Relaxed structures: Fm-3m CdF2(111) on C2/c ZrMo2O8(20-1)

4 cells of CdF2(111) on 1 of ZrMo2O8(20-1), with [01-1] along [1-12]; the film is strained by +3.2% and −0.6% in the plane and −1.4% along its normal. The learned potential PET-MAD placed the film on the substrate, for up to three pairs of terminations. DFT then relaxed up to 6 Å on each side of the interface, with the rest of the substrate held and the rest of the film rigid, and the same atoms of each slab alone.

The interface (24 Cd, 48 F, 14 Mo, 56 O and 7 Zr atoms), relaxed in r2SCAN+rVV10:
149
Lattice="7.6354 0 0 -3.5977 6.7347 0 0 0 50.4" pbc="T T F"
O 0.929 1.634 6.568
O 3.979 4.65 7.117
O 0.951 5.08 7.379
O 6.562 0.326 7.855
Mo 2.72 5.354 8.033
Mo 0.837 1.684 8.245
Zr -0.742 5.107 8.466
O -0.652 3.045 8.578
O 2.068 2.796 8.666
O -2.042 6.686 8.813
O 3.27 5.142 9.753
O 0.58 5.867 9.773
O -0.061 1.362 10.246
O 4.703 1.836 10.185
O -1.761 4.481 10.243
Mo 6.156 2.631 10.493
Zr -3.094 6.199 10.975
Mo 0.744 6.066 11.567
O 2.475 0.007 11.654
O 2.492 6.571 11.86
O 0.6 4.526 12.195
O -1.344 2.558 12.261
O 4.366 4.685 12.433
O 2.455 2.802 12.941
O 0.554 0.717 12.985
O 4.185 0.552 13.135
Mo 2.316 1.175 13.37
Zr 6.149 1.076 13.783
Mo 4.445 4.477 14.197
O 3.015 5.831 14.431
O 4.871 2.706 14.582
O -1.821 5.365 14.626
O 2.537 1.204 15.134
O -0.185 1.964 15.198
O 5.116 0.462 15.749
O 0.575 4.537 15.706
O 3.375 4.071 15.9
Mo 1.944 5.426 16.134
Zr 3.838 2.092 16.548
Mo 0.036 1.992 16.962
O 5.803 2.616 17.196
O 1.798 2.451 17.346
O -0.103 0.366 17.39
O 2.024 5.217 17.898
O 3.668 0.526 17.962
O 3.893 3.292 18.514
O -1.841 5.377 18.47
O -0.111 3.127 18.664
Mo -1.98 3.751 18.898
Zr 1.853 3.651 19.312
Mo 3.747 0.317 19.726
O 2.317 1.672 19.96
O 0.575 5.282 20.111
O 5.116 1.206 20.154
O -1.775 3.775 20.657
O 3.137 4.509 20.788
O -0.119 0.395 21.073
O 0.82 3.039 21.245
O -0.94 6.636 21.426
Mo 1.209 1.256 21.622
Zr -0.464 4.667 22.054
Mo 3.296 4.467 22.552
O 1.487 5.12 22.793
O 3.188 2.823 22.904
O -2.579 4.972 22.901
O -0.698 2.986 23.326
O 1.192 0.95 23.376
O -0.461 5.671 24.067
O 4.966 0.994 24.159
O 3.167 5.55 24.385
Mo 1.304 6.129 24.644
Zr -2.447 6.133 24.787
Mo -0.551 2.958 25.083
O 0.962 3.792 25.413
O -1.983 3.997 25.546
O -0.368 1.252 25.575
F 2.373 0.674 25.794
O 1.306 6.227 26.439
F -2.986 5.931 26.794
F 3.15 2.999 27.308
F -0.597 2.98 27.442
Cd 1.315 4.155 27.734
Cd 6.91 0.69 27.83
Cd 3.167 0.774 27.826
Cd 5.049 3.978 27.824
F -0.645 5.374 28.467
F 1.221 1.513 28.571
F 5.056 1.665 28.556
F 3.036 5.332 28.653
F 1.214 3.967 30.007
F 5.097 4.025 30.043
F 3.145 0.702 30.187
F 6.904 0.715 30.202
Cd 1.214 1.789 30.846
Cd -0.576 5.167 30.82
Cd 5.041 1.799 30.886
Cd 3.229 5.169 30.876
F -0.675 2.958 31.62
F 3.15 2.965 31.602
F 1.361 6.229 31.61
F -2.442 6.251 31.594
F 1.25 1.774 33.147
F 5.068 1.774 33.147
F -0.549 5.141 33.147
F 3.269 5.141 33.147
Cd -0.627 2.899 33.903
Cd 3.191 2.899 33.903
Cd -2.426 6.267 33.903
Cd 1.392 6.267 33.903
F 3.112 0.657 34.66
F 6.93 0.657 34.66
F 1.314 4.025 34.66
F 5.131 4.025 34.66
F -0.622 2.896 36.208
F 3.195 2.896 36.208
F -2.421 6.264 36.208
F 1.397 6.264 36.208
Cd 3.117 0.654 36.964
Cd 6.935 0.654 36.964
Cd 1.318 4.022 36.964
Cd 5.136 4.022 36.964
F 1.24 1.78 37.721
F 5.058 1.78 37.721
F -0.559 5.147 37.721
F 3.259 5.147 37.721
F 3.148 0.636 39.253
F 6.966 0.636 39.253
F 1.349 4.004 39.253
F 5.167 4.004 39.253
Cd 1.277 1.759 40.014
Cd 5.094 1.759 40.014
Cd -0.522 5.126 40.014
Cd 3.296 5.126 40.014
F -0.595 2.882 40.755
F 3.222 2.882 40.755
F -2.394 6.25 40.755
F 1.423 6.25 40.755
F 1.309 1.741 42.298
F 5.127 1.741 42.298
F -0.49 5.109 42.298
F 3.328 5.109 42.298
Cd -0.559 2.864 43.069
Cd 3.258 2.864 43.069
Cd -2.358 6.231 43.069
Cd 1.46 6.231 43.069
F 3.207 0.606 43.82
F 7.024 0.606 43.82
F 1.408 3.973 43.82
F 5.226 3.973 43.82

The strained slab of Fm-3m CdF2(111) alone (24 Cd and 48 F atoms), relaxed in r2SCAN+rVV10:
72
Lattice="7.6354 0 0 -3.5977 6.7347 0 0 0 30.24" pbc="T T F"
F -0.72 2.962 6.748
F 3.098 2.962 6.746
F -2.519 6.329 6.749
F 1.299 6.329 6.746
Cd 3.044 0.705 7.5
Cd 6.861 0.705 7.5
Cd 1.245 4.072 7.499
Cd 5.062 4.072 7.5
F 1.17 1.828 8.248
F 4.989 1.827 8.248
F -0.628 5.194 8.247
F 3.189 5.195 8.248
F 3.077 0.684 9.796
F 6.896 0.683 9.795
F 1.278 4.051 9.794
F 5.095 4.05 9.796
Cd 1.204 1.807 10.545
Cd 5.022 1.806 10.545
Cd -0.595 5.173 10.544
Cd 3.223 5.173 10.545
F -0.669 2.929 11.295
F 3.149 2.929 11.294
F -2.469 6.297 11.294
F 1.35 6.296 11.294
F 1.241 1.783 12.834
F 5.059 1.783 12.834
F -0.558 5.15 12.834
F 3.26 5.15 12.834
Cd -0.636 2.909 13.59
Cd 3.182 2.909 13.59
Cd -2.435 6.276 13.59
Cd 1.383 6.276 13.59
F 3.103 0.666 14.347
F 6.921 0.666 14.347
F 1.305 4.034 14.347
F 5.122 4.034 14.347
F -0.631 2.905 15.895
F 3.187 2.905 15.895
F -2.43 6.273 15.895
F 1.388 6.273 15.895
Cd 3.108 0.664 16.651
Cd 6.926 0.664 16.651
Cd 1.309 4.031 16.651
Cd 5.127 4.031 16.651
F 1.231 1.789 17.408
F 5.049 1.789 17.408
F -0.568 5.156 17.408
F 3.25 5.156 17.408
F 3.139 0.645 18.941
F 6.957 0.645 18.941
F 1.34 4.013 18.941
F 5.158 4.013 18.941
Cd 1.268 1.768 19.702
Cd 5.085 1.768 19.702
Cd -0.531 5.136 19.702
Cd 3.287 5.136 19.702
F -0.604 2.891 20.443
F 3.213 2.891 20.443
F -2.403 6.259 20.443
F 1.414 6.259 20.443
F 1.3 1.75 21.985
F 5.118 1.75 21.985
F -0.499 5.118 21.985
F 3.319 5.118 21.985
Cd -0.568 2.873 22.757
Cd 3.249 2.873 22.757
Cd -2.367 6.24 22.757
Cd 1.45 6.24 22.757
F 3.198 0.615 23.507
F 7.015 0.615 23.507
F 1.399 3.982 23.507
F 5.216 3.982 23.507
